Relaxed structures from a DFT study of Mn on Ga's site in GaN (P63mc)

They can include metastable forms and reference structures, such as a clean host or a free molecule. Learned potentials proposed many of the starting structures, and made any amorphous part.

A periodic cell (Ga149MnN150, charge -1, net moment 5 μB), relaxed in HSE06:
300
Lattice="15.9242 0 0 -7.9621 13.7908 0 0 0 15.534" pbc="T T T"
Mn -0.001 1.839 0
Ga 6.374 1.839 0
Ga 9.549 1.839 0
Ga 7.962 4.598 -0.001
Ga -3.189 7.359 0
Ga 3.187 7.359 0
Ga 6.37 7.354 -0.001
Ga 9.553 7.354 -0.001
Ga -4.776 10.108 0
Ga 4.775 10.108 0
N 3.189 1.837 1.954
N 6.372 1.84 1.955
N 9.551 1.84 1.955
N 12.734 1.837 1.954
N -1.594 4.601 1.954
N 1.593 4.601 1.954
N 4.777 4.597 1.953
N 7.962 4.598 1.954
N 11.146 4.597 1.953
N -3.188 7.357 1.955
N -0.001 7.356 1.952
N 3.186 7.357 1.955
N 6.37 7.355 1.954
N 9.553 7.355 1.954
N -4.777 10.11 1.955
N -1.593 10.113 1.953
N 1.592 10.113 1.953
N 4.776 10.11 1.955
N 7.962 10.112 1.953
N -6.367 12.868 1.954
N -3.184 12.871 1.952
N -0.001 12.871 1.953
N 3.183 12.871 1.952
N 6.366 12.868 1.954
N -0.001 1.839 2.076
Ga 1.586 0.923 2.596
Ga 4.774 0.921 2.585
Ga 7.961 0.92 2.589
Ga 11.149 0.921 2.585
Ga 14.337 0.923 2.596
Ga -0.001 3.67 2.596
Ga 3.178 3.674 2.582
Ga 6.368 3.678 2.587
Ga 9.555 3.678 2.587
Ga 12.745 3.674 2.582
Ga -1.593 6.433 2.585
Ga 1.592 6.433 2.585
Ga 4.776 6.434 2.587
Ga 7.962 6.436 2.588
Ga 11.147 6.434 2.587
Ga -3.186 9.194 2.589
Ga -0.001 9.192 2.586
Ga 3.185 9.194 2.589
Ga 6.37 9.195 2.587
Ga 9.553 9.195 2.587
Ga -4.78 11.953 2.585
Ga -1.594 11.953 2.586
Ga 1.593 11.953 2.586
Ga 4.779 11.953 2.585
Ga 7.962 11.958 2.582
N 4.781 0.919 4.542
N 7.961 0.919 4.543
N 11.142 0.919 4.542
N 3.185 3.678 4.542
N 6.37 3.678 4.542
N 9.553 3.678 4.542
N 12.738 3.678 4.542
N -1.594 6.439 4.542
N 1.593 6.439 4.542
N 4.777 6.436 4.542
N 7.961 6.436 4.542
N 11.146 6.436 4.542
N -3.185 9.194 4.543
N -0.001 9.195 4.541
N 3.184 9.194 4.543
N 6.369 9.193 4.542
N 9.554 9.193 4.542
N -4.775 11.949 4.542
N 4.774 11.949 4.542
N -1.592 11.951 4.541
N 1.591 11.951 4.541
N 7.962 11.951 4.542
N 1.605 0.912 4.561
N 14.318 0.912 4.561
N -0.001 3.692 4.561
Ga -0.001 1.839 5.158
Ga 3.186 1.838 5.179
Ga 6.369 1.838 5.176
Ga 9.554 1.838 5.176
Ga 12.737 1.838 5.179
Ga -1.593 4.599 5.179
Ga 1.592 4.599 5.179
Ga 4.775 4.596 5.174
Ga 7.962 4.597 5.177
Ga 11.148 4.596 5.174
Ga -3.185 7.355 5.176
Ga -0.001 7.355 5.175
Ga 3.184 7.355 5.176
Ga 6.369 7.355 5.177
Ga 9.554 7.355 5.177
Ga -4.778 10.113 5.176
Ga -1.593 10.113 5.176
Ga 1.591 10.113 5.176
Ga 4.776 10.113 5.176
Ga 7.962 10.115 5.174
Ga -6.369 12.87 5.179
Ga -3.186 12.871 5.175
Ga -0.001 12.871 5.176
Ga 3.184 12.871 5.175
Ga 6.367 12.87 5.179
N -0.001 1.839 7.123
N 3.188 1.84 7.133
N 6.37 1.839 7.13
N 9.553 1.839 7.13
N 12.735 1.84 7.133
N -1.596 4.599 7.133
N 1.595 4.599 7.133
N 4.779 4.598 7.128
N 7.962 4.597 7.13
N 11.144 4.598 7.128
N -3.186 7.356 7.13
N -0.001 7.356 7.129
N 3.185 7.356 7.13
N 6.369 7.355 7.13
N 9.554 7.355 7.13
N -4.778 10.112 7.13
N -1.593 10.113 7.13
N 1.592 10.113 7.13
N 4.776 10.112 7.13
N 7.962 10.111 7.128
N -6.369 12.868 7.133
N -3.184 12.871 7.129
N -0.001 12.871 7.13
N 3.183 12.871 7.129
N 6.368 12.868 7.133
Ga 1.59 0.921 7.761
Ga 4.777 0.919 7.766
Ga 7.962 0.919 7.766
Ga 11.146 0.919 7.766
Ga 14.333 0.921 7.761
Ga -0.001 3.675 7.761
Ga 3.186 3.678 7.764
Ga 6.369 3.678 7.766
Ga 9.554 3.678 7.766
Ga 12.737 3.678 7.765
Ga -1.593 6.436 7.766
Ga 1.592 6.436 7.766
Ga 4.777 6.435 7.766
Ga 7.962 6.436 7.766
Ga 11.146 6.435 7.766
Ga -3.186 9.194 7.766
Ga -0.001 9.193 7.767
Ga 3.184 9.194 7.766
Ga 6.369 9.194 7.766
Ga 9.554 9.194 7.766
Ga -4.777 11.951 7.766
Ga -1.593 11.952 7.767
Ga 1.592 11.952 7.767
Ga 4.776 11.951 7.766
Ga 7.962 11.95 7.765
N 1.592 0.919 9.713
N 4.779 0.918 9.716
N 7.962 0.919 9.718
N 11.144 0.918 9.716
N 14.331 0.919 9.713
N -0.001 3.678 9.713
N 3.187 3.679 9.713
N 6.37 3.678 9.718
N 9.553 3.678 9.718
N 12.736 3.679 9.713
N -1.593 6.439 9.716
N 1.592 6.439 9.716
N 4.777 6.436 9.718
N 7.962 6.436 9.719
N 11.146 6.436 9.718
N -3.185 9.194 9.719
N -0.001 9.194 9.72
N 3.184 9.194 9.719
N 6.369 9.193 9.718
N 9.554 9.193 9.718
N 7.962 11.948 9.713
N -4.775 11.95 9.716
N -1.593 11.952 9.72
N 1.591 11.952 9.72
N 4.774 11.95 9.716
Ga -0.001 1.839 10.362
Ga 3.184 1.839 10.35
Ga 6.369 1.838 10.356
Ga 9.554 1.838 10.356
Ga 12.739 1.839 10.35
Ga -1.594 4.597 10.35
Ga 1.593 4.597 10.35
Ga 4.776 4.596 10.357
Ga 7.962 4.596 10.356
Ga 11.147 4.596 10.357
Ga -3.185 7.355 10.356
Ga -0.001 7.354 10.357
Ga 3.184 7.355 10.356
Ga 6.369 7.355 10.356
Ga 9.554 7.355 10.356
Ga -4.778 10.114 10.356
Ga -1.593 10.113 10.357
Ga 1.592 10.113 10.357
Ga 4.777 10.114 10.356
Ga 7.962 10.114 10.357
Ga -6.371 12.871 10.35
Ga -3.186 12.872 10.357
Ga -0.001 12.871 10.357
Ga 3.185 12.872 10.357
Ga 6.37 12.871 10.35
N -0.001 1.839 12.309
N 3.193 1.843 12.293
N 6.371 1.839 12.307
N 9.552 1.839 12.307
N 12.73 1.843 12.293
N -1.601 4.602 12.293
N 1.6 4.602 12.293
N 4.779 4.598 12.308
N 7.961 4.597 12.308
N 11.144 4.598 12.308
N -3.187 7.356 12.307
N -0.001 7.355 12.309
N 3.186 7.356 12.307
N 6.369 7.355 12.308
N 9.554 7.355 12.308
N -4.777 10.111 12.307
N -1.593 10.113 12.309
N 1.592 10.113 12.309
N 4.776 10.111 12.307
N 7.962 10.11 12.308
N -6.37 12.861 12.293
N -3.186 12.871 12.309
N -0.001 12.871 12.309
N 3.185 12.871 12.309
N 6.369 12.861 12.293
Ga 1.602 0.913 12.95
Ga 4.774 0.922 12.948
Ga 7.961 0.92 12.946
Ga 11.149 0.922 12.948
Ga 14.321 0.913 12.949
Ga -0.001 3.689 12.949
Ga 3.181 3.675 12.944
Ga 6.368 3.677 12.945
Ga 9.555 3.677 12.945
Ga 12.742 3.675 12.944
Ga -1.594 6.432 12.948
Ga 1.593 6.432 12.948
Ga 4.776 6.435 12.945
Ga 7.962 6.436 12.944
Ga 11.147 6.435 12.945
Ga -3.186 9.193 12.946
Ga -0.001 9.192 12.946
Ga 3.185 9.193 12.946
Ga 6.369 9.194 12.945
Ga 9.554 9.194 12.945
Ga -4.782 11.953 12.948
Ga -1.595 11.953 12.946
Ga 1.593 11.953 12.946
Ga 4.781 11.953 12.948
Ga 7.962 11.956 12.944
N 1.695 0.859 14.855
N 4.802 0.92 14.897
N 7.962 0.919 14.898
N 11.121 0.92 14.897
N 14.227 0.859 14.855
N 3.187 3.679 14.896
N 6.371 3.68 14.898
N 9.552 3.68 14.898
N 12.736 3.679 14.896
N -0.001 3.797 14.855
N 4.78 6.437 14.898
N 7.962 6.436 14.897
N 11.143 6.437 14.898
N -1.606 6.457 14.897
N 1.605 6.457 14.897
N -3.185 9.194 14.898
N -0.001 9.196 14.898
N 3.184 9.194 14.898
N 6.37 9.191 14.898
N 9.553 9.191 14.898
N -4.765 11.93 14.897
N 4.764 11.93 14.897
N 7.962 11.948 14.896
N -1.591 11.95 14.898
N 1.589 11.95 14.898
Ga 3.186 1.828 15.526
Ga 12.737 1.828 15.526
Ga -1.584 4.604 15.526
Ga 1.583 4.604 15.526
Ga 4.773 4.594 15.532
Ga 11.151 4.594 15.532
Ga -0.001 7.352 15.528
Ga -1.594 10.113 15.532
Ga 1.592 10.113 15.532
Ga 7.962 10.118 15.532
Ga -6.36 12.875 15.526
Ga -3.188 12.873 15.528
Ga -0.001 12.872 15.532
Ga 3.187 12.873 15.528
Ga 6.359 12.875 15.526

A periodic cell (Ga149MnN150, charge +1, net moment 3 μB), relaxed in DD-r2SCAN (18.4% exact exchange):
300
Lattice="15.8551 0 0 -7.9275 13.7309 0 0 0 15.4707" pbc="T T T"
Ga 3.201 1.827 0
Ga 6.351 1.83 -0.001
Ga 9.509 1.834 0
Ga 12.653 1.86 0.015
Ga -1.627 4.59 0.015
Ga 1.606 4.57 0.014
Ga 4.761 4.578 -0.001
Ga 7.922 4.58 -0.001
Ga 11.079 4.588 0.002
Ga -3.176 7.325 0
Ga -0.003 7.323 0.004
Ga 3.17 7.321 -0.001
Ga 6.339 7.324 -0.001
Ga 9.508 7.326 -0.001
Ga -4.752 10.061 -0.001
Ga -1.582 10.067 -0.001
Ga 1.586 10.069 0
Ga 4.758 10.071 -0.001
Ga 7.928 10.064 -0.001
Ga -6.324 12.789 0
Ga 0.004 12.814 -0.001
Ga 3.17 12.818 0.004
Ga 6.359 12.8 0.014
N -0.015 1.84 1.849
N 3.176 1.832 1.939
N 6.342 1.832 1.943
N 9.51 1.833 1.944
N 12.672 1.839 1.948
N -1.599 4.583 1.948
N 1.583 4.574 1.945
N 4.753 4.577 1.942
N 7.923 4.579 1.943
N 11.091 4.581 1.945
N -3.175 7.324 1.944
N -0.003 7.322 1.946
N 3.168 7.322 1.942
N 6.338 7.325 1.943
N 9.509 7.325 1.943
N -4.758 10.068 1.943
N -1.586 10.068 1.943
N 1.585 10.069 1.944
N 4.756 10.072 1.942
N 7.925 10.072 1.942
N -6.341 12.81 1.939
N -3.17 12.814 1.942
N 0.001 12.816 1.943
N 3.171 12.818 1.946
N 6.343 12.819 1.945
Ga 1.608 0.902 2.555
Ga 4.765 0.911 2.579
Ga 7.926 0.915 2.579
Ga 11.085 0.915 2.585
Ga 14.237 0.91 2.57
Ga -0.012 3.692 2.57
Ga 3.176 3.662 2.583
Ga 6.341 3.662 2.579
Ga 9.506 3.664 2.581
Ga 12.668 3.671 2.59
Ga -1.592 6.42 2.585
Ga 1.584 6.415 2.582
Ga 4.755 6.409 2.579
Ga 7.924 6.409 2.578
Ga 11.092 6.413 2.581
Ga -3.171 9.155 2.579
Ga 0 9.156 2.58
Ga 3.17 9.155 2.578
Ga 6.34 9.154 2.579
Ga 9.512 9.154 2.579
Ga -4.749 11.894 2.579
Ga -1.583 11.898 2.578
Ga 1.584 11.899 2.58
Ga 4.75 11.897 2.582
Ga 7.929 11.895 2.583
N 1.574 0.922 4.494
N 4.754 0.915 4.521
N 7.926 0.916 4.523
N 11.098 0.916 4.525
N 14.273 0.922 4.504
N -0.004 3.655 4.505
N 3.168 3.662 4.521
N 6.339 3.662 4.522
N 9.51 3.662 4.524
N 12.68 3.664 4.527
N -1.587 6.408 4.525
N 1.583 6.406 4.523
N 4.754 6.408 4.522
N 7.925 6.409 4.522
N 11.096 6.409 4.524
N -3.172 9.155 4.523
N 0 9.153 4.523
N 3.171 9.154 4.522
N 6.34 9.156 4.522
N 9.511 9.156 4.522
N -4.758 11.902 4.521
N -1.586 11.9 4.521
N 1.586 11.9 4.523
N 4.757 11.903 4.523
N 7.926 11.902 4.521
Ga -0.002 1.832 5.157
Ga 3.169 1.831 5.15
Ga 6.341 1.832 5.157
Ga 9.51 1.832 5.16
Ga 12.68 1.834 5.158
Ga -1.59 4.579 5.158
Ga 1.585 4.577 5.154
Ga 4.756 4.578 5.158
Ga 7.924 4.579 5.157
Ga 11.092 4.58 5.161
Ga -3.174 7.325 5.16
Ga -0.001 7.325 5.16
Ga 3.17 7.324 5.158
Ga 6.34 7.324 5.157
Ga 9.51 7.325 5.157
Ga -4.758 10.069 5.157
Ga -1.586 10.07 5.157
Ga 1.585 10.069 5.158
Ga 4.755 10.069 5.158
Ga 7.926 10.068 5.158
Ga -6.344 12.816 5.15
Ga -3.17 12.815 5.156
Ga -0.001 12.815 5.157
Ga 3.169 12.815 5.16
Ga 6.341 12.816 5.154
N -0.001 1.831 7.098
N 3.168 1.83 7.095
N 6.341 1.831 7.1
N 9.513 1.831 7.103
N 12.686 1.831 7.101
N -1.585 4.575 7.101
N 1.582 4.575 7.098
N 4.754 4.577 7.102
N 7.926 4.578 7.101
N 11.098 4.577 7.104
N -3.172 7.323 7.103
N -0.001 7.322 7.104
N 3.169 7.323 7.102
N 6.34 7.324 7.101
N 9.511 7.324 7.101
N -4.757 10.07 7.1
N -1.586 10.069 7.101
N 1.585 10.069 7.102
N 4.756 10.071 7.102
N 7.926 10.072 7.102
N -6.343 12.819 7.095
N -3.171 12.815 7.1
N 0 12.815 7.101
N 3.172 12.816 7.104
N 6.342 12.819 7.098
Ga 1.587 0.914 7.733
Ga 4.757 0.915 7.731
Ga 7.927 0.915 7.734
Ga 11.097 0.916 7.736
Ga 14.268 0.916 7.736
Ga -0.001 3.662 7.736
Ga 3.169 3.661 7.732
Ga 6.341 3.662 7.734
Ga 9.51 3.662 7.735
Ga 12.682 3.662 7.735
Ga -1.587 6.408 7.736
Ga 1.585 6.407 7.736
Ga 4.755 6.408 7.735
Ga 7.926 6.408 7.734
Ga 11.096 6.409 7.735
Ga -3.171 9.154 7.734
Ga 0 9.154 7.735
Ga 3.17 9.154 7.735
Ga 6.341 9.154 7.735
Ga 9.512 9.154 7.734
Ga -4.756 11.9 7.731
Ga -1.585 11.899 7.734
Ga 1.585 11.9 7.735
Ga 4.756 11.901 7.735
Ga 7.927 11.901 7.732
N 1.588 0.914 9.68
N 4.757 0.915 9.677
N 7.929 0.915 9.679
N 11.101 0.917 9.683
N 14.271 0.917 9.685
N -0.001 3.66 9.685
N 3.168 3.66 9.681
N 6.341 3.661 9.679
N 9.512 3.662 9.68
N 12.684 3.661 9.684
N -1.586 6.405 9.683
N 1.585 6.404 9.683
N 4.755 6.407 9.68
N 7.926 6.408 9.679
N 11.097 6.408 9.68
N -3.17 9.153 9.679
N 0.001 9.152 9.68
N 3.171 9.153 9.681
N 6.341 9.155 9.68
N 9.512 9.155 9.679
N -4.756 11.899 9.677
N -1.584 11.899 9.678
N 1.587 11.9 9.68
N 4.759 11.902 9.683
N 7.927 11.902 9.681
Ga 0.005 1.828 10.304
Ga 3.176 1.83 10.309
Ga 6.344 1.831 10.31
Ga 9.512 1.832 10.312
Ga 12.683 1.832 10.313
Ga -1.587 4.577 10.313
Ga 1.586 4.576 10.314
Ga 4.757 4.577 10.31
Ga 7.926 4.578 10.311
Ga 11.095 4.579 10.311
Ga -3.173 7.323 10.311
Ga -0.001 7.323 10.312
Ga 3.171 7.323 10.313
Ga 6.341 7.323 10.312
Ga 9.511 7.324 10.311
Ga -4.756 10.067 10.31
Ga -1.585 10.068 10.311
Ga 1.585 10.069 10.312
Ga 4.756 10.069 10.313
Ga 7.927 10.068 10.31
Ga -6.339 12.811 10.309
Ga -3.169 12.814 10.309
Ga 0.001 12.815 10.311
Ga 3.17 12.815 10.312
Ga 6.343 12.816 10.313
N 0.012 1.824 12.262
N 3.177 1.829 12.259
N 6.345 1.831 12.256
N 9.516 1.832 12.258
N 12.69 1.832 12.269
N -1.584 4.571 12.269
N 1.579 4.569 12.273
N 4.754 4.576 12.257
N 7.925 4.578 12.257
N 11.096 4.578 12.257
N -3.171 7.32 12.258
N -0.001 7.32 12.259
N 3.168 7.321 12.26
N 6.34 7.324 12.258
N 9.511 7.324 12.257
N -4.755 10.066 12.255
N -1.584 10.067 12.257
N 1.586 10.069 12.258
N 4.757 10.073 12.26
N 7.927 10.071 12.257
N -6.338 12.81 12.258
N -3.168 12.813 12.255
N 0.003 12.815 12.257
N 3.173 12.817 12.259
N 6.346 12.825 12.272
Ga 1.606 0.903 12.879
Ga 4.767 0.911 12.887
Ga 7.93 0.914 12.888
Ga 11.096 0.914 12.89
Ga 14.277 0.924 12.869
Ga -0.005 3.651 12.87
Ga 3.177 3.659 12.889
Ga 6.342 3.661 12.889
Ga 9.509 3.663 12.889
Ga 12.674 3.667 12.892
Ga -1.586 6.411 12.89
Ga 1.583 6.408 12.89
Ga 4.756 6.408 12.89
Ga 7.925 6.409 12.89
Ga 11.095 6.41 12.889
Ga -3.169 9.152 12.888
Ga 0.001 9.154 12.89
Ga 3.17 9.154 12.889
Ga 6.342 9.154 12.89
Ga 9.514 9.153 12.888
Ga -4.748 11.893 12.887
Ga -1.581 11.897 12.889
Ga 1.586 11.899 12.89
Ga 4.755 11.902 12.89
Ga 7.933 11.896 12.889
N 1.607 0.901 14.842
N 4.77 0.91 14.833
N 7.933 0.913 14.834
N 11.104 0.918 14.837
N 3.169 3.653 14.836
N 6.339 3.66 14.834
N 9.507 3.662 14.835
N 12.668 3.671 14.838
N -1.586 6.402 14.837
N 1.574 6.387 14.838
N 4.752 6.406 14.835
N 7.924 6.41 14.835
N 11.094 6.412 14.835
N -3.167 9.15 14.834
N 0.003 9.148 14.836
N 3.172 9.153 14.836
N 6.341 9.157 14.835
N 9.513 9.156 14.834
N -4.745 11.89 14.833
N -1.579 11.896 14.834
N 1.592 11.9 14.836
N 4.769 11.92 14.838
N 7.934 11.904 14.836
N 14.298 0.976 14.876
N -0.04 3.608 14.877
Mn 0.011 1.825 15.446
Ga -3.161 12.809 15.469

A periodic cell (Ga149MnN150, net moment 4 μB), relaxed in DD-r2SCAN (18.4% exact exchange):
300
Lattice="15.8551 0 0 -7.9275 13.7309 0 0 0 15.4707" pbc="T T T"
Mn -0.001 1.831 0.001
Ga 6.348 1.832 0
Ga 9.506 1.832 0
Ga 4.759 4.579 -0.001
Ga 7.927 4.578 -0.001
Ga 11.095 4.579 -0.001
Ga -3.176 7.328 0
Ga 3.174 7.328 0
Ga 6.342 7.322 -0.001
Ga 9.511 7.322 -0.001
Ga -4.755 10.063 0
Ga 4.754 10.063 0
Ga 7.927 10.066 -0.001
N -0.001 1.831 1.909
N 3.178 1.833 1.944
N 6.344 1.832 1.945
N 9.51 1.832 1.945
N 12.675 1.833 1.944
N -1.592 4.583 1.944
N 1.591 4.583 1.944
N 4.758 4.578 1.944
N 7.927 4.578 1.944
N 11.096 4.578 1.944
N -3.174 7.325 1.945
N -0.001 7.324 1.944
N 3.173 7.325 1.945
N 6.342 7.323 1.944
N 9.512 7.323 1.944
N -4.757 10.067 1.945
N -1.586 10.069 1.944
N 1.585 10.069 1.944
N 4.756 10.067 1.945
N 7.927 10.067 1.944
N -6.341 12.807 1.944
N -3.171 12.815 1.944
N -0.001 12.816 1.944
N 3.17 12.815 1.944
N 6.339 12.807 1.944
Ga 1.602 0.905 2.562
Ga 4.761 0.914 2.578
Ga 7.927 0.915 2.579
Ga 11.093 0.914 2.578
Ga 14.251 0.905 2.562
Ga -0.001 3.682 2.562
Ga 3.174 3.663 2.577
Ga 6.342 3.662 2.578
Ga 9.511 3.662 2.578
Ga 12.68 3.663 2.577
Ga -1.588 6.413 2.578
Ga 1.587 6.413 2.578
Ga 4.757 6.408 2.578
Ga 7.927 6.408 2.578
Ga 11.097 6.408 2.578
Ga -3.171 9.154 2.579
Ga -0.001 9.155 2.577
Ga 3.17 9.154 2.579
Ga 6.341 9.153 2.578
Ga 9.512 9.153 2.578
Ga -4.754 11.896 2.578
Ga -1.586 11.9 2.577
Ga 1.584 11.9 2.577
Ga 4.752 11.896 2.578
Ga 7.927 11.896 2.577
N 1.581 0.917 4.507
N 4.756 0.915 4.523
N 7.927 0.915 4.524
N 11.098 0.915 4.523
N 14.272 0.917 4.507
N -0.001 3.658 4.507
N 3.171 3.662 4.522
N 6.341 3.662 4.523
N 9.512 3.662 4.523
N 12.683 3.662 4.522
N -1.586 6.408 4.523
N 1.584 6.408 4.523
N 4.756 6.408 4.523
N 7.927 6.408 4.523
N 11.098 6.408 4.523
N -3.172 9.154 4.524
N -0.001 9.154 4.523
N 3.17 9.154 4.524
N 6.341 9.154 4.523
N 9.512 9.154 4.523
N -4.757 11.9 4.523
N -1.586 11.9 4.523
N 1.585 11.9 4.523
N 4.755 11.9 4.523
N 7.927 11.9 4.522
Ga -0.001 1.831 5.152
Ga 3.17 1.831 5.152
Ga 6.341 1.831 5.157
Ga 9.512 1.831 5.157
Ga 12.684 1.831 5.152
Ga -1.586 4.576 5.152
Ga 1.585 4.576 5.152
Ga 4.756 4.577 5.157
Ga 7.927 4.577 5.157
Ga 11.097 4.577 5.157
Ga -3.172 7.323 5.157
Ga -0.001 7.324 5.157
Ga 3.171 7.323 5.157
Ga 6.341 7.323 5.157
Ga 9.512 7.323 5.157
Ga -4.757 10.069 5.157
Ga -1.586 10.07 5.157
Ga 1.585 10.07 5.157
Ga 4.756 10.069 5.157
Ga 7.927 10.069 5.157
Ga -6.343 12.816 5.152
Ga -3.171 12.815 5.157
Ga -0.001 12.815 5.157
Ga 3.17 12.815 5.157
Ga 6.342 12.816 5.152
N -0.001 1.831 7.096
N 3.168 1.83 7.098
N 6.341 1.831 7.101
N 9.513 1.831 7.101
N 12.686 1.83 7.098
N -1.584 4.575 7.098
N 1.583 4.575 7.098
N 4.755 4.577 7.101
N 7.927 4.577 7.101
N 11.099 4.577 7.101
N -3.171 7.323 7.101
N -0.001 7.323 7.101
N 3.17 7.323 7.101
N 6.341 7.323 7.101
N 9.512 7.323 7.101
N -4.757 10.07 7.101
N -1.586 10.069 7.101
N 1.585 10.069 7.101
N 4.756 10.07 7.101
N 7.927 10.07 7.101
N -6.343 12.818 7.098
N -3.172 12.816 7.101
N -0.001 12.815 7.101
N 3.17 12.816 7.101
N 6.342 12.818 7.098
Ga 1.583 0.916 7.737
Ga 4.755 0.915 7.734
Ga 7.927 0.915 7.735
Ga 11.099 0.915 7.734
Ga 14.27 0.916 7.737
Ga -0.001 3.66 7.737
Ga 3.169 3.661 7.733
Ga 6.341 3.662 7.735
Ga 9.513 3.662 7.735
Ga 12.684 3.661 7.733
Ga -1.586 6.407 7.734
Ga 1.584 6.407 7.734
Ga 4.756 6.408 7.735
Ga 7.927 6.408 7.735
Ga 11.098 6.408 7.735
Ga -3.172 9.154 7.735
Ga -0.001 9.154 7.735
Ga 3.17 9.154 7.735
Ga 6.341 9.154 7.735
Ga 9.512 9.154 7.735
Ga -4.758 11.901 7.734
Ga -1.586 11.9 7.735
Ga 1.585 11.9 7.735
Ga 4.756 11.901 7.734
Ga 7.927 11.901 7.733
N 1.583 0.917 9.683
N 4.755 0.916 9.679
N 7.927 0.915 9.679
N 11.099 0.916 9.679
N 14.271 0.917 9.683
N -0.001 3.659 9.683
N 3.17 3.661 9.679
N 6.341 3.662 9.679
N 9.513 3.662 9.679
N 12.684 3.661 9.679
N -1.586 6.407 9.679
N 1.585 6.407 9.679
N 4.756 6.408 9.679
N 7.927 6.408 9.679
N 11.098 6.408 9.679
N -3.172 9.154 9.679
N -0.001 9.154 9.68
N 3.17 9.154 9.679
N 6.342 9.154 9.679
N 9.512 9.154 9.679
N -4.758 11.901 9.679
N -1.586 11.9 9.679
N 1.585 11.9 9.68
N 4.757 11.901 9.679
N 7.927 11.901 9.679
Ga -0.001 1.831 10.327
Ga 3.17 1.831 10.315
Ga 6.341 1.831 10.312
Ga 9.512 1.831 10.312
Ga 12.683 1.831 10.315
Ga -1.586 4.577 10.315
Ga 1.585 4.577 10.315
Ga 4.756 4.577 10.313
Ga 7.927 4.577 10.313
Ga 11.098 4.577 10.313
Ga -3.172 7.323 10.312
Ga -0.001 7.323 10.313
Ga 3.17 7.323 10.312
Ga 6.341 7.323 10.313
Ga 9.512 7.323 10.313
Ga -4.757 10.069 10.312
Ga -1.586 10.069 10.313
Ga 1.585 10.069 10.313
Ga 4.756 10.069 10.312
Ga 7.927 10.069 10.313
Ga -6.343 12.815 10.315
Ga -3.172 12.816 10.313
Ga -0.001 12.816 10.313
Ga 3.171 12.816 10.313
Ga 6.342 12.815 10.315
N -0.001 1.831 12.281
N 3.172 1.831 12.26
N 6.342 1.831 12.256
N 9.511 1.831 12.256
N 12.681 1.831 12.26
N -1.588 4.578 12.26
N 1.586 4.578 12.26
N 4.757 4.577 12.257
N 7.927 4.577 12.257
N 11.097 4.577 12.257
N -3.173 7.324 12.256
N -0.001 7.323 12.258
N 3.171 7.324 12.256
N 6.342 7.323 12.257
N 9.512 7.323 12.257
N -4.757 10.068 12.256
N -1.586 10.069 12.258
N 1.585 10.069 12.258
N 4.756 10.068 12.256
N 7.927 10.068 12.257
N -6.342 12.813 12.26
N -3.172 12.815 12.258
N -0.001 12.816 12.258
N 3.17 12.815 12.258
N 6.341 12.813 12.26
Ga 1.594 0.91 12.903
Ga 4.759 0.915 12.893
Ga 7.927 0.916 12.891
Ga 11.095 0.915 12.893
Ga 14.259 0.91 12.903
Ga -0.001 3.672 12.904
Ga 3.172 3.662 12.893
Ga 6.342 3.662 12.891
Ga 9.512 3.662 12.891
Ga 12.682 3.662 12.893
Ga -1.588 6.411 12.893
Ga 1.586 6.411 12.893
Ga 4.756 6.408 12.891
Ga 7.927 6.408 12.891
Ga 11.098 6.408 12.891
Ga -3.172 9.154 12.891
Ga -0.001 9.154 12.892
Ga 3.171 9.154 12.891
Ga 6.341 9.153 12.891
Ga 9.513 9.153 12.891
Ga -4.755 11.897 12.893
Ga -1.586 11.9 12.892
Ga 1.585 11.9 12.892
Ga 4.754 11.897 12.893
Ga 7.927 11.898 12.893
N 1.64 0.883 14.848
N 4.773 0.914 14.836
N 7.927 0.915 14.835
N 11.081 0.914 14.836
N 14.213 0.883 14.848
N -0.001 3.726 14.848
N 3.174 3.664 14.837
N 6.343 3.662 14.836
N 9.511 3.662 14.836
N 12.68 3.664 14.837
N -1.594 6.423 14.836
N 1.592 6.423 14.836
N 4.758 6.409 14.836
N 7.927 6.408 14.836
N 11.096 6.409 14.836
N -3.171 9.154 14.835
N -0.001 9.156 14.836
N 3.17 9.154 14.835
N 6.341 9.152 14.836
N 9.513 9.152 14.836
N -4.748 11.886 14.836
N -1.584 11.899 14.836
N 1.583 11.899 14.836
N 4.746 11.886 14.836
N 7.927 11.895 14.837
Ga 3.188 1.83 15.468
Ga 12.666 1.83 15.468
Ga -1.594 4.593 15.468
Ga 1.593 4.593 15.468
Ga -0.001 7.325 15.468
Ga -1.586 10.069 15.469
Ga 1.585 10.069 15.469
Ga -6.333 12.801 15.468
Ga -3.17 12.814 15.468
Ga -0.001 12.815 15.469
Ga 3.169 12.814 15.468
Ga 6.332 12.801 15.468
